Relaxed structures from a DFT study of Pt on Si's site in SiC (P63mc)

They can include metastable forms and reference structures, such as a clean host or a free molecule. Learned potentials proposed many of the starting structures, and made any amorphous part.

A periodic cell (C80PtSi79, net moment 2 μB), relaxed in HSE06:
160
Lattice="-6.1558 10.6622 0 7.6948 -2.6655 -10.0772 -12.3116 -5.3311 0" pbc="T T T"
Si -7.688 -2.668 -10.072
Si 3.085 -0.005 -10.075
Si -7.699 2.666 -10.076
Si -4.626 2.663 -10.075
Si 0.001 5.325 -10.063
Si 3.078 5.328 -10.075
Si -1.561 2.65 -10.047
Si 1.561 2.65 -10.045
C -6.158 -5.333 -8.193
C -3.08 -5.332 -8.192
C -7.691 -2.668 -8.183
C -4.62 -2.666 -8.193
C -1.539 -2.663 -8.194
C 1.543 -2.664 -8.194
C 4.618 -2.67 -8.191
C -9.234 0 -8.186
C -6.159 0.001 -8.187
C -3.086 0 -8.193
C 0.003 0.003 -8.193
C 3.081 -0.003 -8.186
C -10.774 2.66 -8.193
C -7.698 2.667 -8.187
C -4.623 2.662 -8.188
C -1.554 2.656 -8.162
C 1.555 2.657 -8.16
C -6.155 5.331 -8.192
C -3.075 5.331 -8.192
C 0.001 5.331 -8.175
Si -4.622 -6.224 -7.568
Si -6.155 -3.557 -7.558
Si -3.082 -3.552 -7.569
Si 0.005 -3.552 -7.57
Si -7.695 -0.889 -7.555
Si -4.62 -0.89 -7.559
Si -1.541 -0.879 -7.574
Si 1.54 -0.888 -7.56
Si 4.617 -0.893 -7.559
Si -9.235 1.778 -7.556
Si -6.161 1.778 -7.555
Si 0.001 1.777 -7.551
Si -7.696 4.445 -7.558
Si -4.613 4.44 -7.566
Si -1.54 4.439 -7.553
Si 1.543 4.44 -7.55
Si -3.077 7.107 -7.56
Si 0 7.108 -7.553
Si -3.089 1.772 -7.547
Si 3.087 1.771 -7.543
C -7.699 -6.222 -5.664
C -9.229 -3.556 -5.653
C -6.157 -3.555 -5.663
C -3.086 -3.547 -5.68
C -10.769 -0.886 -5.657
C -7.695 -0.887 -5.661
C -4.62 -0.887 -5.663
C -1.54 -0.869 -5.691
C 1.538 -0.887 -5.665
C -12.313 1.777 -5.66
C -9.234 1.782 -5.66
C -6.16 1.783 -5.659
C -3.083 1.776 -5.656
C 0.002 1.779 -5.659
C -10.787 4.438 -5.68
C -4.604 4.439 -5.678
C -1.535 4.442 -5.66
C -7.696 4.453 -5.659
C -6.149 7.116 -5.68
C -3.076 7.107 -5.665
Si -1.539 -2.653 -5.097
Si -9.25 5.34 -5.063
Si -6.141 5.341 -5.063
Si -6.163 -5.332 -5.04
Si -10.77 -2.664 -5.037
Si -7.694 -2.664 -5.035
Si -4.621 -2.664 -5.042
Si -12.309 -0.001 -5.037
Si -9.232 0.004 -5.037
Si -6.158 0.005 -5.039
Si -3.08 0 -5.044
Si -0.001 0.002 -5.045
Si 3.076 -0.001 -5.037
Si -10.776 2.667 -5.041
Si -7.696 2.676 -5.035
Si -4.618 2.668 -5.04
Si -1.54 2.664 -5.039
Si -3.072 5.331 -5.039
Si -4.613 7.998 -5.043
Si -1.539 7.996 -5.038
C -4.632 -2.661 -3.152
C -1.537 -2.545 -3.248
C -3.08 0.006 -3.154
C 0.001 0.009 -3.154
C -10.785 2.658 -3.152
C -4.607 2.662 -3.151
C -12.349 5.333 -3.151
C -9.396 5.292 -3.197
C -5.998 5.295 -3.196
C -4.603 7.999 -3.153
C -9.244 -5.329 -3.149
C -10.77 -2.661 -3.149
C -7.699 -2.661 -3.147
C -12.302 -0.003 -3.149
C -9.229 0.007 -3.148
C -6.158 0.008 -3.149
C -13.851 2.665 -3.149
C -7.696 2.684 -3.143
C -1.536 2.663 -3.15
C -3.043 5.331 -3.149
Si -10.775 -4.437 -2.519
Si -7.714 -4.439 -2.518
Si -12.31 -1.778 -2.52
Si -9.234 -1.771 -2.519
Si -6.164 -1.769 -2.519
Si -3.098 -1.772 -2.525
Si -13.833 0.889 -2.518
Si -10.772 0.885 -2.519
Si -7.694 0.899 -2.518
Si -4.616 0.889 -2.519
Si -1.539 0.887 -2.52
Si -9.253 3.547 -2.507
Si -6.139 3.548 -2.506
Si -15.385 3.559 -2.518
Si -12.32 3.558 -2.519
Si -3.07 3.556 -2.518
Si -10.824 6.23 -2.508
Pt -7.696 6.217 -2.535
Si -4.567 6.23 -2.507
Si -6.135 8.892 -2.525
C -10.776 -4.445 -0.625
C -12.312 -1.779 -0.625
C -9.235 -1.776 -0.625
C -6.156 -1.776 -0.625
C -13.847 0.889 -0.623
C -10.774 0.887 -0.626
C -7.693 0.892 -0.625
C -4.612 0.884 -0.626
C -1.539 0.885 -0.626
C -9.242 3.549 -0.618
C -6.147 3.55 -0.617
C -15.391 3.554 -0.622
C -12.317 3.554 -0.626
C -3.075 3.553 -0.624
C -13.857 6.22 -0.623
C -10.783 6.216 -0.618
C -4.607 6.216 -0.616
C -9.23 8.875 -0.631
C -6.158 8.875 -0.631
C -7.694 6.177 -0.46
Si -10.774 -2.667 -0.003
Si -7.696 -2.665 -0.002
Si -12.312 -0.002 -0.003
Si -9.233 0.002 -0.004
Si -6.154 0.001 -0.004
Si -3.075 -0.007 -0.004
Si -13.853 2.665 0.001
Si -10.781 2.662 -0.002
Si -7.693 2.669 -0.001
Si -1.539 2.663 -0.003
Si -10.773 7.993 -0.002
Si -6.158 10.656 -0.005

A periodic cell (C80PtSi79, charge +1, net moment 1 μB), relaxed in HSE06:
160
Lattice="-6.1558 10.6622 0 7.6948 -2.6655 -10.0772 -12.3116 -5.3311 0" pbc="T T T"
Si -9.233 0 -10.075
Si 1.538 2.665 -10.074
Si -0.001 5.331 -10.074
C -1.636 -2.621 -8.276
C -6.166 5.23 -8.267
C -6.158 -5.331 -8.19
C -3.086 -5.336 -8.193
C -7.695 -2.665 -8.189
C -4.627 -2.661 -8.196
C 4.623 -2.661 -8.189
C 1.623 -2.617 -8.235
C -9.234 -0.002 -8.187
C -6.155 -0.001 -8.188
C -3.086 0.001 -8.195
C -0.001 0.002 -8.186
C 3.085 0.003 -8.189
C -10.773 2.664 -8.189
C -7.695 2.657 -8.192
C -4.619 2.659 -8.194
C -1.541 2.665 -8.188
C 1.538 2.665 -8.186
C -3.077 5.33 -8.185
C -0.001 5.33 -8.186
Si -4.626 -6.225 -7.558
Si -6.164 -3.556 -7.557
Si -3.117 -3.573 -7.55
Pt -0.015 -3.557 -7.551
Si -7.695 -0.888 -7.558
Si -4.622 -0.888 -7.556
Si 4.62 -0.887 -7.552
Si -9.239 1.771 -7.557
Si -6.157 1.772 -7.556
Si -3.075 1.779 -7.555
Si -0.001 1.784 -7.555
Si 3.078 1.784 -7.555
Si -1.533 4.439 -7.554
Si 1.539 4.442 -7.557
Si 0.006 7.104 -7.554
Si -1.543 -0.856 -7.547
Si 1.543 -0.849 -7.534
Si -7.731 4.419 -7.547
Si -4.591 4.424 -7.544
Si -3.042 7.092 -7.533
C -7.692 -6.219 -5.661
C -9.233 -3.553 -5.664
C -6.153 -3.554 -5.665
C -3.072 -3.553 -5.663
C -10.773 -0.889 -5.665
C -7.694 -0.888 -5.666
C -4.615 -0.889 -5.664
C -1.538 -0.89 -5.661
C 1.543 -0.885 -5.652
C -12.308 1.777 -5.662
C -9.232 1.778 -5.665
C -6.155 1.778 -5.664
C -3.078 1.776 -5.663
C -0.001 1.775 -5.663
C -10.769 4.445 -5.665
C -7.691 4.446 -5.66
C -4.616 4.442 -5.658
C -1.54 4.442 -5.662
C -3.07 7.11 -5.65
C -6.131 7.116 -5.489
Si -9.227 -5.325 -5.035
Si -6.151 -5.33 -5.041
Si -7.693 -2.664 -5.045
Si -4.618 -2.664 -5.04
Si -1.554 -2.652 -5.004
Si -9.234 0 -5.046
Si -6.156 0 -5.044
Si -3.081 0.001 -5.037
Si 0.001 0.003 -5.03
Si -13.84 2.669 -5.032
Si -10.77 2.668 -5.042
Si -7.694 2.663 -5.039
Si -4.616 2.661 -5.037
Si -1.539 2.665 -5.037
Si 1.538 2.666 -5.042
Si -9.234 5.331 -5.033
Si -6.15 5.308 -5.002
Si -3.074 5.33 -5.029
Si 0 5.33 -5.041
Si -4.583 8.014 -4.992
C -9.233 -5.331 -3.15
C -10.777 -2.668 -3.157
C -7.694 -2.667 -3.157
C -4.614 -2.666 -3.153
C -12.315 -0.001 -3.155
C -9.236 0.001 -3.158
C -6.154 0.001 -3.155
C -3.076 -0.001 -3.15
C -10.771 2.669 -3.156
C -7.694 2.667 -3.153
C -12.307 5.331 -3.154
C 0 -0.001 -3.146
C -13.847 2.667 -3.146
C -4.616 2.666 -3.15
C -1.54 2.665 -3.149
C -9.232 5.332 -3.147
C -6.155 5.322 -3.124
C -3.078 5.331 -3.145
C -7.7 8.001 -3.126
C -4.602 8.004 -3.117
Si -10.772 -4.442 -2.52
Si -7.692 -4.447 -2.534
Si -12.313 -1.777 -2.523
Si -9.24 -1.78 -2.54
Si -6.153 -1.778 -2.535
Si -3.083 -1.773 -2.509
Si -13.85 0.889 -2.519
Si -10.78 0.892 -2.538
Si -7.696 0.891 -2.535
Si -4.613 0.89 -2.529
Si -1.539 0.889 -2.517
Si -6.155 3.546 -2.508
Si -15.378 3.559 -2.504
Si -12.308 3.555 -2.521
Si -9.233 3.554 -2.521
Si -3.077 3.553 -2.517
Si -10.772 6.22 -2.52
Si -7.696 6.218 -2.508
Si -4.613 6.219 -2.506
Si -6.153 8.888 -2.507
C -10.773 -4.444 -0.625
C -12.314 -1.777 -0.627
C -9.243 -1.782 -0.647
C -6.155 -1.78 -0.638
C -13.853 0.889 -0.624
C -10.787 0.896 -0.649
C -7.698 0.891 -0.639
C -4.611 0.892 -0.633
C -1.54 0.888 -0.623
C -6.157 3.549 -0.617
C -15.386 3.555 -0.614
C -12.311 3.555 -0.626
C -9.233 3.553 -0.624
C -3.079 3.554 -0.623
C -13.851 6.207 -0.644
C -10.773 6.221 -0.624
C -7.696 6.219 -0.617
C -4.617 6.218 -0.616
C -9.238 8.886 -0.617
C -6.157 8.885 -0.617
Si -7.701 -2.672 -0.065
Si -9.245 0 -0.069
Si -6.159 -0.001 -0.051
Si -10.778 -2.668 -0.01
Si -12.316 0 -0.011
Si -3.077 0 -0.002
Si -0.001 -0.001 0
Si -13.848 2.665 0
Si -10.774 2.666 -0.011
Si -7.696 2.666 -0.004
Si -4.616 2.666 -0.002
Si -1.541 2.665 -0.002
Si -15.39 5.33 -0.006
Si -12.311 5.33 -0.009
Si -9.234 5.331 0
Si -3.079 5.331 0
Si -10.773 7.996 -0.003

A periodic cell (C80PtSi79, charge +2), relaxed in HSE06:
160
Lattice="-6.1558 10.6622 0 7.6948 -2.6655 -10.0772 -12.3116 -5.3311 0" pbc="T T T"
C -6.156 -5.331 -8.189
C -3.077 -5.328 -8.19
C -7.688 -2.669 -8.188
C -4.614 -2.666 -8.189
C -1.538 -2.667 -8.19
C 1.538 -2.665 -8.19
C 4.607 -2.662 -8.193
C -6.147 0.005 -8.192
C -3.078 -0.001 -8.19
C 0 -0.01 -8.193
C 3.076 -0.009 -8.193
C -9.146 0.051 -8.228
C 1.538 2.565 -8.229
C -10.773 2.674 -8.188
C -7.687 2.672 -8.192
C -4.619 2.666 -8.189
C -1.547 2.661 -8.189
C -6.156 5.333 -8.191
C -3.088 5.336 -8.193
C -0.088 5.381 -8.229
Si -4.614 -6.204 -7.555
Si -6.141 -3.559 -7.554
Si -3.076 -3.553 -7.557
Si -0.001 -3.553 -7.558
Si -4.607 -0.894 -7.554
Si -1.547 -0.897 -7.555
Si 1.537 -0.896 -7.553
Si 4.623 -0.884 -7.552
Si -6.152 1.78 -7.552
Si -3.092 1.769 -7.555
Si -4.629 4.44 -7.555
Pt 1.538 4.443 -7.585
Si -7.694 4.455 -7.555
Si -3.086 7.111 -7.553
Si -7.641 -0.914 -7.535
Si -0.051 1.743 -7.537
Si 3.127 1.745 -7.536
Si -9.229 1.838 -7.536
Si -1.594 4.416 -7.537
Si -0.004 7.167 -7.536
C -7.694 -6.218 -5.662
C -9.228 -3.559 -5.658
C -6.155 -3.554 -5.662
C -3.079 -3.554 -5.664
C -7.686 -0.889 -5.657
C -4.614 -0.889 -5.663
C -1.541 -0.89 -5.664
C 1.539 -0.888 -5.662
C -12.314 1.785 -5.658
C -9.231 1.786 -5.658
C -6.156 1.778 -5.661
C -3.079 1.777 -5.663
C -0.006 1.771 -5.658
C -10.774 4.444 -5.663
C -7.696 4.446 -5.664
C -4.62 4.442 -5.664
C -1.547 4.441 -5.658
C -6.157 7.109 -5.664
C -3.079 7.109 -5.662
C -10.773 -0.888 -5.575
Si -6.154 -5.33 -5.035
Si -7.685 -2.67 -5.026
Si -4.615 -2.666 -5.039
Si -1.541 -2.668 -5.044
Si -9.187 0.027 -5.018
Si -6.142 0.004 -5.032
Si -3.077 -0.001 -5.039
Si -0.004 -0.013 -5.036
Si 3.079 -0.011 -5.033
Si 1.538 2.613 -5.018
Si -10.772 2.676 -5.026
Si -7.685 2.676 -5.034
Si -4.617 2.667 -5.038
Si -1.548 2.66 -5.027
Si -9.235 5.333 -5.04
Si -6.158 5.334 -5.043
Si -3.091 5.335 -5.036
Si -0.046 5.357 -5.018
Si -4.62 7.996 -5.042
Si -1.549 8.004 -5.033
C -4.619 -2.666 -3.15
C -3.078 0.001 -3.151
C -0.001 0.002 -3.151
C -4.616 2.665 -3.15
C -9.237 5.33 -3.152
C -6.157 5.33 -3.152
C -3.077 5.33 -3.151
C -7.697 7.997 -3.152
C -4.616 7.998 -3.152
C -9.233 -5.33 -3.149
C -10.773 -2.664 -3.144
C -7.694 -2.665 -3.147
C -12.311 0 -3.144
C -9.235 0 -3.144
C -6.154 0 -3.148
C -13.85 2.666 -3.149
C -10.773 2.667 -3.146
C -7.696 2.666 -3.149
C -1.54 2.665 -3.146
C -12.312 5.331 -3.149
Si -10.773 -4.45 -2.516
Si -7.692 -4.443 -2.517
Si -12.316 -1.779 -2.514
Si -9.229 -1.779 -2.514
Si -6.154 -1.776 -2.518
Si -3.083 -1.775 -2.533
Si -13.857 0.893 -2.516
Si -10.772 0.894 -2.514
Si -7.687 0.892 -2.515
Si -4.616 0.889 -2.52
Si -1.541 0.887 -2.519
Si -15.387 3.556 -2.529
Si -12.311 3.557 -2.517
Si -9.234 3.556 -2.519
Si -6.155 3.551 -2.532
Si -3.08 3.553 -2.519
Si -10.774 6.22 -2.521
Si -7.701 6.217 -2.538
Si -4.615 6.218 -2.536
Si -6.158 8.888 -2.536
C -10.773 -4.442 -0.623
C -12.312 -1.777 -0.624
C -9.234 -1.777 -0.625
C -6.157 -1.776 -0.624
C -13.85 0.889 -0.623
C -10.773 0.889 -0.624
C -7.695 0.887 -0.624
C -4.618 0.888 -0.625
C -1.539 0.889 -0.624
C -6.156 3.543 -0.63
C -15.38 3.56 -0.628
C -12.311 3.555 -0.624
C -9.234 3.554 -0.624
C -3.078 3.554 -0.624
C -13.85 6.221 -0.624
C -10.774 6.22 -0.624
C -7.7 6.217 -0.635
C -4.613 6.217 -0.634
C -9.244 8.891 -0.63
C -6.156 8.89 -0.634
Si -6.157 5.326 -0.072
Si -7.701 7.999 -0.072
Si -4.613 8 -0.071
Si -10.772 -2.662 -0.001
Si -7.695 -2.664 -0.002
Si -12.309 -0.001 0
Si -9.235 -0.001 -0.001
Si -6.156 -0.001 -0.001
Si -3.079 0.006 -0.007
Si -0.001 0.009 -0.006
Si -13.843 2.664 -0.005
Si -10.774 2.664 -0.002
Si -7.701 2.661 -0.006
Si -4.612 2.662 -0.007
Si -1.538 2.667 -0.002
Si -15.387 5.339 -0.005
Si -12.314 5.331 -0.002
Si -9.243 5.327 -0.007
Si -3.071 5.327 -0.006
Si -10.781 7.994 -0.007

A periodic cell (C80PtSi79, charge -2, net moment 2 μB), relaxed in HSE06:
160
Lattice="-6.1558 10.6622 0 7.6948 -2.6655 -10.0772 -12.3116 -5.3311 0" pbc="T T T"
Si 0.014 -5.323 -10.047
Si 1.54 -2.681 -10.046
Si -3.09 5.34 -10.044
C -6.158 -5.332 -8.194
C -3.082 -5.337 -8.195
C -7.695 -2.664 -8.196
C -4.614 -2.666 -8.197
C -1.533 -2.664 -8.196
C 4.616 -2.665 -8.185
C -9.234 0 -8.194
C -6.154 0.005 -8.196
C -3.075 0.003 -8.194
C 0.001 0.003 -8.185
C 3.077 0 -8.193
C -10.774 2.665 -8.188
C -7.702 2.666 -8.195
C -4.613 2.672 -8.196
C -1.536 2.666 -8.184
C 1.535 2.668 -8.197
C 0.004 5.33 -8.183
C 1.541 -2.638 -8.146
C -6.18 5.318 -8.148
C -3.052 5.32 -8.144
Si -4.619 -6.217 -7.557
Si -6.154 -3.554 -7.56
Si -3.068 -3.559 -7.568
Si 0.004 -3.556 -7.55
Si -7.693 -0.886 -7.559
Si -4.614 -0.886 -7.56
Si -1.538 -0.89 -7.558
Si 4.614 -0.887 -7.557
Si -9.233 1.776 -7.557
Si -6.155 1.79 -7.568
Si -3.08 1.78 -7.558
Si -0.002 1.777 -7.556
Si 3.072 1.774 -7.567
Si 1.542 4.442 -7.557
Si -0.002 7.108 -7.556
Si 1.539 -0.88 -7.538
Si -7.704 4.438 -7.54
Si -4.616 4.448 -7.55
Si -1.531 4.439 -7.536
Si -3.08 7.108 -7.548
C -7.696 -6.217 -5.662
C -9.247 -3.559 -5.697
C -6.155 -3.557 -5.679
C -3.065 -3.561 -5.696
C -10.77 -0.889 -5.662
C -7.698 -0.884 -5.68
C -4.612 -0.885 -5.68
C -1.539 -0.889 -5.663
C -12.31 1.777 -5.659
C -9.234 1.776 -5.663
C -6.156 1.794 -5.696
C -3.079 1.778 -5.662
C -0.004 1.778 -5.662
C -10.775 4.444 -5.663
C -7.704 4.438 -5.651
C -4.614 4.445 -5.654
C -6.154 7.109 -5.654
C -3.073 7.111 -5.651
C 1.537 -0.881 -5.647
C -1.529 4.439 -5.644
Si -9.235 -5.32 -5.035
Si -6.156 -5.32 -5.036
Si -7.692 -2.662 -5.043
Si -4.618 -2.662 -5.042
Si -1.544 -2.669 -5.038
Si -12.305 -0.002 -5.032
Si -9.224 -0.005 -5.036
Si -6.155 -0.001 -5.043
Si -3.086 -0.004 -5.037
Si -0.004 0.001 -5.033
Si -13.849 2.671 -5.035
Si -10.769 2.668 -5.036
Si -7.69 2.661 -5.035
Si -4.624 2.665 -5.038
Si -1.541 2.662 -5.032
Si 1.544 2.661 -5.04
Si -9.236 5.339 -5.035
Si -6.16 5.329 -5.037
Si -3.075 5.332 -5.035
Si -4.617 7.999 -5.035
C -7.85 -2.754 -3.24
C -10.8 -2.665 -3.151
C -4.465 -2.749 -3.236
C -6.154 0.175 -3.239
C -9.245 -5.352 -3.147
C -12.309 0.002 -3.145
C -9.234 0 -3.15
C -3.078 0.001 -3.15
C -0.004 0 -3.146
C -13.845 2.669 -3.147
C -10.772 2.666 -3.148
C -7.705 2.678 -3.147
C -4.606 2.687 -3.148
C -1.548 2.665 -3.144
C -12.311 5.334 -3.15
C -9.228 5.318 -3.147
C -6.155 5.331 -3.147
C -3.071 5.34 -3.145
C -7.67 7.999 -3.148
C -4.611 7.991 -3.146
Si -10.773 -4.442 -2.524
Si -7.702 -4.432 -2.523
Si -12.32 -1.78 -2.521
Si -9.231 -1.788 -2.525
Pt -6.16 -1.777 -2.493
Si -3.082 -1.787 -2.522
Si -13.845 0.895 -2.519
Si -10.763 0.887 -2.52
Si -7.68 0.888 -2.523
Si -4.629 0.89 -2.524
Si -1.548 0.884 -2.519
Si -6.158 3.55 -2.523
Si -15.391 3.55 -2.521
Si -12.307 3.565 -2.521
Si -9.228 3.558 -2.522
Si -3.08 3.562 -2.52
Si -10.766 6.235 -2.522
Si -7.699 6.222 -2.523
Si -4.618 6.218 -2.521
Si -6.15 8.883 -2.521
C -10.776 -4.443 -0.628
C -12.314 -1.778 -0.625
C -9.232 -1.781 -0.623
C -13.848 0.891 -0.626
C -10.768 0.889 -0.625
C -7.687 0.889 -0.622
C -4.62 0.888 -0.622
C -1.542 0.887 -0.622
C -15.389 3.554 -0.625
C -12.308 3.559 -0.625
C -9.231 3.556 -0.623
C -6.156 3.555 -0.624
C -3.079 3.556 -0.624
C -13.853 6.224 -0.622
C -10.768 6.227 -0.622
C -7.695 6.222 -0.625
C -4.617 6.22 -0.626
C -9.234 8.882 -0.619
C -6.155 8.885 -0.623
C -6.153 -1.777 -0.363
Si -10.767 -2.666 -0.006
Si -12.307 0.001 -0.004
Si -9.219 -0.005 -0.009
Si -3.089 -0.006 -0.004
Si -0.002 0.001 -0.002
Si -13.847 2.671 -0.003
Si -10.769 2.668 -0.004
Si -7.693 2.659 -0.002
Si -4.619 2.657 -0.005
Si -1.541 2.664 -0.003
Si -15.387 5.338 -0.006
Si -12.309 5.347 -0.009
Si -9.239 5.337 -0.002
Si -6.16 5.331 -0.006
Si -3.077 5.332 -0.003
Si -7.701 7.999 -0.001
Si -4.617 7.998 -0.003

A periodic cell (C80PtSi79, charge -1, net moment 3 μB), relaxed in HSE06:
160
Lattice="-6.1558 10.6622 0 7.6948 -2.6655 -10.0772 -12.3116 -5.3311 0" pbc="T T T"
Si -4.621 2.663 -10.057
Si -1.534 2.664 -10.056
Si -3.077 5.336 -10.056
C -6.157 -5.33 -8.191
C -3.076 -5.331 -8.192
C -7.695 -2.666 -8.19
C -4.616 -2.662 -8.192
C -1.538 -2.664 -8.191
C 1.539 -2.664 -8.186
C 4.616 -2.666 -8.192
C -9.235 0 -8.188
C -6.162 0 -8.194
C -3.075 0.004 -8.195
C 0.001 0.001 -8.186
C 3.074 0.002 -8.194
C -10.774 2.665 -8.19
C -7.698 2.661 -8.194
C -4.631 2.658 -8.164
C -1.524 2.66 -8.162
C 1.542 2.665 -8.185
C -6.151 5.332 -8.195
C -3.077 5.346 -8.163
C 0 5.331 -8.187
Si -4.616 -6.22 -7.558
Si -6.155 -3.552 -7.558
Si -3.076 -3.553 -7.559
Si 0 -3.555 -7.558
Si -7.695 -0.889 -7.557
Si -4.617 -0.879 -7.568
Si -1.54 -0.887 -7.558
Si 1.537 -0.889 -7.557
Si 4.61 -0.891 -7.567
Si -9.235 1.778 -7.557
Si -3.077 1.78 -7.553
Si 3.079 1.776 -7.556
Si -7.687 4.438 -7.568
Si -4.615 4.442 -7.554
Si -1.539 4.443 -7.551
Si 1.538 4.442 -7.556
Si -0.002 7.109 -7.557
Si -6.162 1.774 -7.548
Si 0.006 1.774 -7.545
Si -3.079 7.114 -7.546
C -7.711 -6.227 -5.687
C -9.233 -3.555 -5.662
C -6.157 -3.552 -5.669
C -3.076 -3.552 -5.67
C -10.772 -0.888 -5.661
C -7.695 -0.889 -5.662
C -4.617 -0.87 -5.688
C -1.541 -0.888 -5.663
C 1.534 -0.889 -5.663
C -12.313 1.779 -5.662
C -9.235 1.778 -5.662
C -6.16 1.775 -5.658
C -3.075 1.781 -5.659
C 0.005 1.775 -5.652
C -10.773 4.441 -5.669
C -7.679 4.434 -5.688
C -4.614 4.442 -5.66
C -1.535 4.445 -5.657
C -6.157 7.107 -5.663
C -3.081 7.111 -5.655
Si -6.167 -5.337 -5.052
Si -4.616 -2.652 -5.053
Si -9.222 5.326 -5.053
Si -10.769 -2.666 -5.034
Si -7.691 -2.668 -5.036
Si -1.543 -2.667 -5.037
Si -12.31 0.003 -5.036
Si -9.232 0.001 -5.037
Si -6.155 0 -5.036
Si -3.08 0.004 -5.038
Si -0.003 -0.002 -5.035
Si 3.075 -0.003 -5.039
Si -10.773 2.671 -5.036
Si -7.694 2.667 -5.037
Si -4.618 2.665 -5.038
Si -1.536 2.668 -5.036
Si -6.154 5.329 -5.038
Si -3.077 5.331 -5.037
Si -4.62 7.996 -5.036
Si -1.542 7.998 -5.036
C -9.264 -5.332 -3.15
C -4.615 -2.486 -3.217
C -12.47 5.24 -3.217
C -9.077 5.244 -3.217
C -10.773 -2.664 -3.147
C -7.698 -2.665 -3.149
C -12.307 0.002 -3.148
C -9.234 0 -3.148
C -6.166 0.015 -3.149
C -3.066 0.025 -3.149
C -0.009 0.001 -3.147
C -13.865 2.641 -3.148
C -10.773 2.664 -3.149
C -7.686 2.65 -3.149
C -4.615 2.665 -3.149
C -1.533 2.674 -3.147
C -6.128 5.332 -3.15
C -3.072 5.324 -3.148
C -7.692 7.999 -3.15
C -4.62 7.996 -3.148
Si -10.785 -4.444 -2.52
Si -7.712 -4.448 -2.521
Si -12.308 -1.772 -2.519
Si -9.231 -1.777 -2.52
Si -6.157 -1.765 -2.52
Si -3.074 -1.761 -2.521
Si -13.853 0.88 -2.52
Si -10.77 0.893 -2.52
Si -7.692 0.89 -2.52
Si -4.618 0.888 -2.522
Si -1.539 0.899 -2.519
Si -12.324 3.543 -2.52
Si -9.223 3.549 -2.52
Si -15.393 3.553 -2.522
Si -6.156 3.555 -2.522
Si -3.078 3.552 -2.52
Pt -10.774 6.219 -2.532
Si -7.678 6.216 -2.52
Si -4.606 6.217 -2.52
Si -6.16 8.884 -2.519
C -10.776 -4.442 -0.624
C -12.31 -1.775 -0.624
C -9.232 -1.777 -0.624
C -6.153 -1.774 -0.623
C -13.851 0.886 -0.624
C -10.771 0.891 -0.625
C -7.694 0.89 -0.623
C -4.618 0.889 -0.625
C -1.539 0.891 -0.624
C -15.392 3.553 -0.627
C -12.316 3.553 -0.623
C -9.229 3.556 -0.623
C -6.156 3.555 -0.625
C -3.078 3.554 -0.624
C -13.854 6.217 -0.624
C -7.691 6.218 -0.622
C -4.614 6.219 -0.623
C -9.234 8.888 -0.624
C -6.157 8.885 -0.623
C -10.773 6.22 -0.442
Si -10.771 -2.665 -0.002
Si -7.688 -2.668 -0.007
Si -12.31 0.002 -0.001
Si -9.232 0.001 -0.002
Si -6.156 -0.001 -0.001
Si -3.079 -0.002 -0.003
Si -0.002 0 -0.001
Si -13.852 2.667 -0.004
Si -10.771 2.674 -0.006
Si -7.696 2.668 -0.001
Si -4.62 2.666 -0.004
Si -1.538 2.667 -0.001
Si -15.39 5.33 -0.004
Si -6.157 5.332 0
Si -3.077 5.331 -0.001
Si -7.7 7.994 -0.003
Si -4.618 7.997 -0.001
